Relaxed surfaces of AsSbO2Li2Ca4 (P4/mmm)

Miller indices refer to the conventional cell with roughly a = 4.7 Å, c = 8.5 Å. A slab's termination, or an adsorbate's site, needn't be the most stable one. Unless it was free, the lattice is the bulk crystal's, which may come from another functional.

A (100) slab (3 As, 12 Ca, 6 Li, 6 O and 3 Sb atoms), relaxed in r2SCAN+rVV10 with the first 10 atoms held:
30
Lattice="4.6978 0 0 0 8.4398 0 0 0 26.7645" pbc="T T F"
Li 0 0 12.208
O 0 1.995 12.208
Ca 2.349 2.01 12.208
Li 0 4.22 12.208
O 0 6.444 12.208
Ca 2.349 6.43 12.208
As 2.349 0 14.557
Ca 0 2.01 14.557
Sb 2.349 4.22 14.557
Ca 0 6.43 14.557
Ca 2.349 2.036 7.439
Ca 2.349 6.403 7.439
Li 0 0 7.646
O 0 2.049 7.581
O 0 6.391 7.581
Li 0 4.22 7.796
As 2.349 0 9.709
Sb 2.349 4.22 9.747
Ca 0 1.994 9.872
Ca 0 6.445 9.872
O 0 2.022 16.912
Ca 2.349 2.022 16.906
O 0 6.418 16.912
Ca 2.349 6.418 16.906
Li 0 0 17.08
Li 0 4.22 17.065
As 2.349 0 19.084
Sb 2.349 4.22 19.222
Ca 0 2.007 19.321
Ca 0 6.433 19.321

A (101) slab (6 As, 24 Ca, 12 Li, 12 O and 6 Sb atoms), relaxed in r2SCAN+rVV10:
60
Lattice="9.3956 0 0 0 9.6591 0 0 0 27.3342" pbc="T T F"
As 2.403 8.45 7.778
Li 9.392 3.817 8.118
Ca 2.585 5.667 8.285
Ca 0.248 0.538 8.463
Ca 4.403 0.75 8.508
Ca 6.965 5.531 8.633
O 9.292 5.546 8.685
O 4.771 5.764 8.806
Li 0.35 7.31 9.236
Sb 7.121 2.397 9.283
Li 4.42 7.487 9.421
Sb 2.217 2.629 9.564
O 9.341 9.006 10.385
O 4.721 9.211 10.49
Ca 4.638 4.454 10.576
Ca 2.317 9.105 10.617
Ca 7.051 9.181 10.625
Ca 0.058 4.666 10.755
Li 0.017 1.653 11.57
As 7.003 6.194 11.638
Li 4.665 1.411 11.698
As 2.388 6.236 11.707
Ca 9.387 7.945 12.546
Ca 4.692 7.978 12.573
O 4.692 3.28 12.667
Ca 7.034 3.327 12.651
O 9.384 3.334 12.706
Ca 2.348 3.355 12.709
Li 4.685 5.132 13.531
Sb 2.344 0.268 13.683
Sb 7.042 0.252 13.651
Li 9.383 5.047 13.803
O 4.686 6.845 14.628
Ca 7.046 6.825 14.625
Ca 2.336 6.852 14.684
O 9.39 6.899 14.668
Ca 4.689 2.234 14.788
Ca 9.389 2.201 14.761
As 7.086 3.943 15.627
Li 9.362 8.768 15.636
As 2.305 3.985 15.697
Li 4.715 8.526 15.764
Ca 4.756 5.513 16.579
Ca 2.353 0.998 16.709
Ca 7.015 1.074 16.717
O 0.023 0.968 16.844
Ca 9.336 5.725 16.759
O 4.643 1.173 16.949
Sb 6.915 7.55 17.77
Li 9.118 2.692 17.913
Li 5.047 2.869 18.098
Sb 2.423 7.782 18.051
O 0.074 4.415 18.528
O 4.594 4.633 18.65
Ca 2.267 4.648 18.702
Ca 9.101 9.429 18.827
Ca 4.946 9.641 18.871
Ca 7.283 4.512 19.05
Li 4.694 6.362 19.216
As 7.101 1.729 19.557

A (100) slab (3 As, 12 Ca, 6 Li, 6 O and 3 Sb atoms), relaxed in r2SCAN+rVV10 with the first 16 atoms held:
30
Lattice="4.6978 0 0 0 8.4398 0 0 0 29.1133" pbc="T T F"
Li 0 0 12.208
O 0 1.995 12.208
Ca 2.349 2.01 12.208
Li 0 4.22 12.208
O 0 6.444 12.208
Ca 2.349 6.43 12.208
As 2.349 0 14.557
Ca 0 2.01 14.557
Sb 2.349 4.22 14.557
Ca 0 6.43 14.557
Li 0 0 16.906
O 0 1.995 16.906
Ca 2.349 2.01 16.906
Li 0 4.22 16.906
O 0 6.444 16.906
Ca 2.349 6.43 16.906
O 0 6.396 7.616
Ca 2.349 6.73 7.635
Li 0 4.614 7.886
Sb 2.349 4.176 9.648
Ca 0 1.922 9.873
Ca 0 6.571 9.884
As 2.349 0.023 10.019
Ca 0 2.162 19.244
Sb 2.349 4.256 19.168
Ca 0 6.317 19.199
As 2.349 8.406 19.409
Li 0 0.176 21.171
O 0 1.901 21.522
Ca 2.349 2.195 21.517

A (201) slab (10 As, 40 Ca, 20 Li, 20 O and 10 Sb atoms), relaxed in r2SCAN+rVV10 with the first 36 atoms held:
100
Lattice="9.3956 0 0 0 17.521 0 0 0 26.3344" pbc="T T F"
O 0 0.663 11.439
Ca 2.349 0.677 11.443
O 4.698 0.663 11.439
Ca 7.047 0.677 11.443
Ca 0 9.437 11.443
Ca 4.698 9.437 11.443
Li 0 2.806 12.036
Li 4.698 2.806 12.036
Sb 2.349 11.566 12.036
Sb 7.047 11.566 12.036
O 0 4.949 12.632
Ca 2.349 4.935 12.628
O 4.698 4.949 12.632
Ca 7.047 4.935 12.628
Ca 0 13.695 12.628
Ca 4.698 13.695 12.628
Li 0 6.871 13.167
Li 4.698 6.871 13.167
As 2.349 15.632 13.167
As 7.047 15.632 13.167
Ca 0 0.047 13.706
Ca 4.698 0.047 13.706
O 0 8.793 13.702
Ca 2.349 8.807 13.706
O 4.698 8.793 13.702
Ca 7.047 8.807 13.706
Sb 2.349 2.176 14.299
Sb 7.047 2.176 14.299
Li 0 10.937 14.299
Li 4.698 10.937 14.299
Ca 0 4.305 14.891
Ca 4.698 4.305 14.891
O 0 13.08 14.895
Ca 2.349 13.066 14.891
O 4.698 13.08 14.895
Ca 7.047 13.066 14.891
Sb 2.323 12.813 7.578
Li 9.393 4.319 8.021
Ca 0.22 15.078 8.1
Ca 4.495 15.057 8.109
Ca 2.461 6.125 8.166
Ca 6.917 6.104 8.154
O 9.383 6.184 8.186
O 4.693 6.472 8.261
As 7.048 16.697 8.698
Li 9.357 7.999 8.838
Li 4.692 8.192 8.905
As 2.365 16.883 8.87
Ca 2.246 10.168 9.031
Ca 4.695 1.245 9.119
Ca 9.392 1.146 9.165
O 9.33 9.84 9.23
Ca 7.075 10.131 9.242
O 4.76 10.033 9.281
Li 4.408 12.013 9.609
Sb 2.28 3.417 9.679
Sb 7.109 3.393 9.658
Li 0.297 12.376 9.775
Ca 4.689 5.486 10.348
O 4.727 14.331 10.327
O 9.384 14.283 10.322
Ca 0.003 5.59 10.448
Ca 2.391 14.321 10.41
Ca 7.036 14.4 10.449
Li 4.678 16.291 10.827
As 2.35 7.503 10.878
As 7.04 7.497 10.868
Li 0.041 16.246 10.875
As 2.342 6.245 15.467
As 7.048 6.239 15.457
Li 4.739 15.018 15.459
Li 9.376 14.972 15.507
Ca 4.701 8.153 15.886
Ca 2.338 16.863 15.885
Ca 7.089 16.943 15.924
Ca 9.386 8.256 15.986
O 0.03 16.932 16.008
O 4.686 16.98 16.012
Li 4.995 1.366 16.559
Li 9.105 1.73 16.725
Sb 2.411 10.349 16.677
Sb 6.978 10.325 16.656
Ca 2.377 3.611 17.092
O 0.063 3.709 17.054
O 4.632 3.902 17.105
Ca 9.392 12.497 17.215
Ca 4.694 12.596 17.17
Ca 6.944 3.574 17.303
Li 9.39 5.551 17.429
Li 4.66 5.743 17.496
As 7.063 14.381 17.464
As 2.35 14.566 17.636
O 9.391 7.27 18.074
O 4.685 7.558 18.148
Ca 2.219 7.638 18.181
Ca 7.159 7.617 18.168
Ca 4.918 16.186 18.234
Ca 9.193 16.206 18.226
Li 4.695 9.423 18.314
Sb 7.021 0.929 18.757

A (102) slab (4 As, 16 Ca, 8 Li, 8 O and 4 Sb atoms), relaxed in r2SCAN+rVV10 with the first 16 atoms held:
40
Lattice="4.6978 0 0 0 12.6296 0 0 0 27.7261" pbc="T T F"
O 0 6.973 12.208
Ca 2.349 6.983 12.219
As 2.349 3.892 12.293
Sb 2.349 10.207 12.293
O 0 0.812 12.379
Ca 2.349 0.802 12.368
Ca 0 5.236 13.789
Li 0 2.145 13.863
Li 0 8.46 13.863
Ca 0 11.684 13.937
O 0 3.478 15.347
As 2.349 0.398 15.433
Ca 2.349 3.488 15.358
Sb 2.349 6.712 15.433
O 0 9.946 15.518
Ca 2.349 9.937 15.507
Ca 0 12.241 7.767
Li 0 2.895 8.048
Sb 2.349 1.239 8.704
Ca 2.349 4.57 9.197
Ca 2.349 10.29 9.223
O 0 10.72 9.236
O 0 4.219 9.272
As 2.349 7.397 9.295
Li 0 5.94 10.159
Ca 0 8.65 10.605
Ca 0 2.694 10.909
Li 0 11.805 10.918
Li 0 4.717 16.807
Ca 0 1.589 16.965
Ca 0 8.185 16.955
Li 0 11.042 17.393
O 0 12.592 18.365
As 2.349 9.497 18.545
Sb 2.349 3.389 18.642
Ca 2.349 6.638 18.598
Ca 2.349 12.472 18.668
O 0 6.633 19.035
Li 0 8.554 19.682
Ca 0 4.664 19.989

A (103) slab (10 As, 40 Ca, 20 Li, 20 O and 10 Sb atoms), relaxed in r2SCAN+rVV10:
100
Lattice="9.3956 0 0 0 16.4272 0 0 0 27.0879" pbc="T T F"
Sb 2.331 8.09 7.596
Ca 2.386 11.485 7.792
Li 0.038 15.791 7.895
O 9.317 11.388 8.134
Ca 6.982 11.724 8.107
Ca 0.063 3.118 8.177
O 4.702 11.387 8.314
Ca 4.677 3.1 8.353
Li 0.051 13.103 8.644
As 2.238 14.439 8.788
As 7.236 14.527 8.774
O 0.041 1.082 8.862
Li 0.435 6.492 8.946
Li 4.196 6.478 8.926
Ca 7.094 0.934 9.329
Ca 0.15 9.629 9.34
Ca 2.345 0.874 9.358
O 4.707 1.232 9.374
Ca 4.528 9.507 9.36
Li 4.492 12.682 9.586
Sb 7.111 4.27 9.672
Sb 2.313 4.178 9.871
Ca 4.735 15.41 10.221
O 4.704 7.32 10.625
Ca 7.051 7.346 10.63
O 9.38 7.339 10.652
Ca 0.005 15.39 10.709
Ca 2.329 7.5 10.754
As 7.039 10.245 11.031
As 2.36 10.381 11.226
Li 4.67 1.992 11.322
Li 0.065 2.193 11.486
O 4.698 13.477 11.546
Ca 2.309 13.418 11.597
Ca 7.076 13.412 11.558
Ca 4.693 5.319 11.828
Ca 0.007 5.346 11.859
O 9.388 13.557 11.96
Sb 7.038 0.223 12.337
Li 4.767 8.479 12.255
Li 9.321 8.482 12.257
Sb 2.359 0.219 12.394
Ca 4.694 11.467 12.708
Ca 0.009 11.438 12.752
O 0.012 3.321 13.048
O 4.696 3.317 13.024
Ca 7.04 3.288 13.045
Ca 2.366 3.297 13.089
Li 4.69 14.702 13.356
As 7.047 6.364 13.498
As 2.349 6.338 13.59
Li 9.388 14.428 13.732
Ca 2.342 9.415 14.043
O 4.71 9.382 14.04
Ca 7.064 9.405 13.999
O 9.393 9.385 14.064
Ca 4.707 1.265 14.336
Ca 9.392 1.236 14.38
Sb 7.057 12.484 14.694
Li 0.069 4.224 14.833
Li 4.623 4.22 14.831
Sb 2.34 12.48 14.75
O 4.69 15.573 15.128
Ca 4.705 7.356 15.228
Ca 9.391 7.383 15.259
O 0 15.652 15.542
Ca 2.378 15.718 15.53
Ca 7.006 15.711 15.491
Li 4.762 10.509 15.601
Li 9.368 10.711 15.766
As 7.058 2.321 15.862
As 2.342 2.457 16.057
Ca 7.027 5.202 16.334
O 4.683 5.363 16.436
Ca 4.703 13.74 16.378
O 0.006 5.383 16.463
Ca 2.353 5.357 16.458
Ca 0.037 13.719 16.867
Sb 7.01 8.525 17.217
Sb 2.413 8.433 17.416
Li 9.19 0.02 17.502
Ca 4.848 3.073 17.748
Ca 9.226 3.195 17.728
O 0.009 11.47 17.713
Ca 7.043 11.828 17.73
Ca 2.396 11.768 17.759
Li 5.133 6.211 18.142
Li 8.894 6.224 18.162
O 4.739 11.621 18.226
As 2.538 14.603 18.314
As 6.936 14.69 18.3
Li 4.749 16.026 18.444
Ca 9.375 9.602 18.735
O 0.004 1.316 18.774
Ca 4.76 9.585 18.911
Ca 2.284 0.978 18.981
O 4.619 1.314 18.954
Li 4.736 13.339 19.193
Ca 7.083 1.217 19.296
Sb 7.029 4.613 19.492

A (102) slab (8 As, 32 Ca, 16 Li, 16 O and 8 Sb atoms), relaxed in r2SCAN+rVV10 with the first 32 atoms held:
80
Lattice="9.3956 0 0 4.6978 12.6296 0 0 0 27.7261" pbc="T T F"
Ca 2.349 5.647 12.219
Ca 7.047 5.647 12.219
O 4.698 5.656 12.208
O 9.396 5.656 12.208
Sb 2.349 2.422 12.293
Sb 7.047 2.422 12.293
As 7.047 8.737 12.293
As 11.744 8.737 12.293
O 4.698 11.818 12.379
Ca 7.047 11.828 12.368
O 9.396 11.818 12.379
Ca 11.744 11.828 12.368
Ca 4.698 7.394 13.789
Ca 9.396 7.394 13.789
Ca 4.698 0.946 13.937
Ca 9.396 0.946 13.937
Li 4.698 4.17 13.863
Li 9.396 4.17 13.863
Li 4.698 10.485 13.863
Li 9.396 10.485 13.863
O 4.698 9.151 15.347
O 9.396 9.151 15.347
Sb 2.349 5.917 15.433
Sb 7.047 5.917 15.433
Ca 7.047 9.141 15.358
Ca 11.744 9.141 15.358
As 7.047 12.232 15.433
As 11.744 12.232 15.433
Ca 2.349 2.693 15.507
O 4.698 2.683 15.518
Ca 7.047 2.693 15.507
O 9.396 2.683 15.518
Ca 9.396 0.361 7.768
Ca 4.698 6.536 7.797
Li 4.698 3.63 8.176
Li 4.698 9.903 8.172
As 2.567 5.19 9.047
As 6.828 5.19 9.047
Sb 6.987 11.492 8.974
Sb 11.804 11.492 8.974
O 4.698 8.288 9.072
O 9.396 1.993 9.162
Ca 2.431 2.065 9.194
Ca 6.965 2.065 9.194
Ca 7.276 8.21 9.209
Ca 11.515 8.21 9.209
O 4.698 2.183 9.271
O 9.396 8.28 9.58
Ca 9.396 4.012 10.338
Li 4.698 0.642 10.492
Li 4.698 6.858 10.641
Ca 9.396 10.173 10.708
Li 9.396 0.658 10.777
Ca 4.698 3.851 10.835
Li 9.396 7.08 10.929
Ca 4.698 10.023 10.879
Ca 4.698 10.96 16.83
Li 9.396 1.316 16.937
Li 4.698 7.958 16.887
Ca 9.396 4.443 17.021
Ca 4.698 4.555 17.006
Ca 9.396 10.845 16.982
Li 9.396 7.706 17.13
Li 4.698 1.638 17.236
O 4.698 0.043 18.186
O 9.396 6.227 18.313
Ca 2.566 0.084 18.518
Ca 6.829 0.084 18.518
As 2.399 3.087 18.596
As 6.996 3.087 18.596
O 9.396 0.146 18.659
Ca 7.26 6.169 18.68
Ca 11.531 6.169 18.68
Sb 6.936 9.416 18.706
Sb 11.855 9.416 18.706
O 4.698 5.974 19.011
Li 4.698 11.123 19.56
Ca 9.396 2.09 19.742
Li 4.698 4.16 19.7
Ca 4.698 7.898 20

A (100) slab (6 As, 24 Ca, 12 Li, 12 O and 6 Sb atoms), relaxed in r2SCAN+rVV10:
60
Lattice="4.6978 0 0 0 16.8795 0 0 0 29.1133" pbc="T T F"
O 0 2.207 7.6
Ca 2.349 2.183 7.602
O 0 6.127 7.645
Ca 2.349 6.561 7.659
Li 0 0.353 7.861
Li 0 4.267 7.89
As 2.349 16.861 9.511
Ca 0 10.42 9.788
Ca 0 14.672 9.81
Sb 2.349 4.233 9.908
Ca 0 6.51 9.89
Sb 2.349 12.587 9.904
Ca 0 2.057 9.972
As 2.349 8.396 9.98
Li 0 8.424 12.149
Li 0 12.473 12.06
Ca 2.349 14.812 12.124
O 0 14.932 12.104
O 0 1.903 12.222
Ca 2.349 1.993 12.248
O 0 10.395 12.185
Ca 2.349 10.414 12.185
Li 0 4.375 12.284
O 0 6.412 12.281
Ca 2.349 6.447 12.275
Li 0 16.842 12.298
Ca 0 10.423 14.525
Ca 0 14.841 14.487
As 2.349 16.847 14.472
Ca 0 1.984 14.588
Sb 2.349 4.193 14.553
Ca 0 6.401 14.627
As 2.349 8.408 14.641
Sb 2.349 12.633 14.561
Li 0 8.402 16.816
Li 0 12.815 16.829
O 0 14.852 16.832
Ca 2.349 14.887 16.838
O 0 1.955 16.928
Ca 2.349 1.975 16.928
O 0 10.343 16.892
Ca 2.349 10.433 16.865
Ca 2.349 6.372 16.99
O 0 6.492 17.01
Li 0 16.864 16.964
Li 0 4.033 17.054
Ca 0 10.497 19.141
As 2.349 16.836 19.133
Sb 2.349 4.147 19.21
Sb 2.349 12.673 19.205
Ca 0 14.95 19.223
Ca 0 1.98 19.326
Ca 0 6.232 19.303
As 2.349 8.421 19.603
Li 0 12.706 21.223
Li 0 8.793 21.252
O 0 10.646 21.513
Ca 2.349 10.623 21.511
O 0 14.567 21.468
Ca 2.349 15.001 21.454
